Relaxed structures from a DFT study of the aqueous cleavage of the Ge-Ge bond of GeH2(GeH3)-GeH3 (a cluster model of germanium) by water (helped by ethylenediamine); 3 further explicit waters

They can include metastable forms and fragments. Learned potentials proposed many of the starting structures.

The reactants' complex (2 C, 3 Ge, 24 H, 2 N and 4 O atoms, singlet), relaxed in B3LYP-D4 in a continuum of water:
35
pbc="F F F"
Ge -0.298 -4.007 -0.443
Ge -0.388 -2.128 -1.99
Ge -2.432 -0.836 -1.69
O -0.297 -0.647 1.859
N 0.365 1.615 -0.754
C -0.576 2.71 -0.484
C -0.775 2.954 1.006
N -1.45 1.824 1.665
O 3.211 -2.433 -0.073
O 2.796 1.906 0.407
O 2.442 -0.512 1.72
H -0.193 -3.511 1.013
H -1.581 -4.856 -0.567
H 0.911 -4.922 -0.731
H -0.338 -2.659 -3.441
H 0.852 -1.228 -1.793
H -2.407 0.466 -2.518
H -3.648 -1.672 -2.143
H -2.636 -0.459 -0.21
H -0.651 -1.184 1.134
H -0.71 0.269 1.742
H -0.001 0.731 -0.398
H 0.471 1.485 -1.762
H -0.169 3.63 -0.934
H -1.563 2.531 -0.954
H -1.343 3.895 1.124
H 0.204 3.101 1.491
H -2.38 1.693 1.26
H -1.605 2.044 2.651
H 2.922 -1.734 0.567
H 2.577 -2.365 -0.803
H 1.884 1.845 -0.04
H 2.725 2.653 1.02
H 2.623 0.361 1.296
H 1.455 -0.561 1.772

The products' complex (2 C, 3 Ge, 24 H, 2 N and 4 O atoms, singlet), relaxed in B3LYP-D4 in a continuum of water:
35
pbc="F F F"
Ge -2.531 3.215 -0.626
Ge -3.207 1.101 0.387
Ge 3.824 -1.63 -0.01
O -1.76 0.316 1.168
N 0.39 -1.083 -1.964
C 0.007 0.333 -2.1
C 0.825 1.242 -1.193
N 0.666 0.925 0.234
O 0.716 -2.527 2.435
O -0.851 -2.158 0.252
O -0.929 -0.548 3.649
H -2.045 3.003 -2.071
H -3.722 4.195 -0.647
H -1.389 3.844 0.195
H -4.219 1.27 1.539
H -3.765 0.091 -0.642
H 3.745 -0.555 -1.106
H 3.304 -1.044 1.316
H 2.959 -2.838 -0.409
H 1.149 0.053 0.461
H 5.285 -2.079 0.171
H 1.396 -1.193 -2.108
H -0.06 -1.632 -2.698
H -1.063 0.424 -1.853
H 0.131 0.698 -3.137
H 0.486 2.277 -1.353
H 1.887 1.199 -1.501
H -0.867 0.63 0.777
H 1.115 1.647 0.801
H 1.59 -2.155 2.241
H 0.205 -2.429 1.587
H -1.316 -1.36 0.593
H -0.33 -1.801 -0.532
H -0.315 -1.245 3.332
H -1.308 -0.186 2.814

An intermediate (2 C, 3 Ge, 24 H, 2 N and 4 O atoms, singlet), relaxed in B3LYP-D4 in a continuum of water:
35
pbc="F F F"
Ge -0.987 3.268 1.483
Ge -2.192 1.174 1.215
Ge -1.512 -3.187 0.428
O -0.905 -0.109 1.499
N 0.224 -1.304 -2.984
C -0.374 -0.11 -2.369
C 0.66 0.746 -1.65
N 1.167 0.104 -0.408
O 2.728 1.761 1.351
O 1.837 -2.64 -1.215
O 1.132 0.498 3.191
H -1.926 4.453 1.185
H -0.467 3.394 2.928
H 0.207 3.317 0.513
H -3.3 0.94 2.262
H -2.751 0.938 -0.203
H -2.349 -4.488 0.841
H -0.117 -3.98 0.316
H -1.837 -3.312 -1.135
H 1.588 -0.827 -0.59
H -1.214 -1.041 1.288
H 0.789 -1.036 -3.793
H -0.512 -1.917 -3.34
H -1.142 -0.435 -1.65
H -0.877 0.535 -3.11
H 0.212 1.705 -1.358
H 1.522 0.954 -2.302
H 0.39 -0.031 0.28
H 1.868 0.703 0.076
H 2.367 2.649 1.206
H 2.175 1.384 2.081
H 1.242 -3.169 -0.653
H 1.229 -2.246 -1.915
H 0.774 1.064 3.891
H 0.349 0.247 2.637
